Relaxed surfaces of ScH2Br (P-6m2)

Miller indices refer to the conventional cell with roughly a = 3.5 Å, c = 20.7 Å. A slab's termination, or an adsorbate's site, needn't be the most stable one. Unless it was free, the lattice is the bulk crystal's, which may come from another functional.

A (0001) slab (4 Br, 8 H and 4 Sc atoms), relaxed in r2SCAN with the first 7 atoms held:
16
Lattice="3.5011 0 0 -1.7505 3.032 0 0 0 31.8702" pbc="T T F"
Br 0 0 14.726
Sc 0 2.021 16.592
H 1.751 1.011 16.803
H 0 0 17.503
H 0 2.021 18.618
Sc 0 0 19.573
H 1.751 1.011 19.573
Br 0 2.021 7.45
Sc 0 0 9.314
H 1.751 1.011 9.314
Br 0 2.021 11.179
H 0 2.021 20.528
H 0 0 21.643
H 1.751 1.011 22.343
Sc 0 2.021 22.554
Br 0 0 24.42
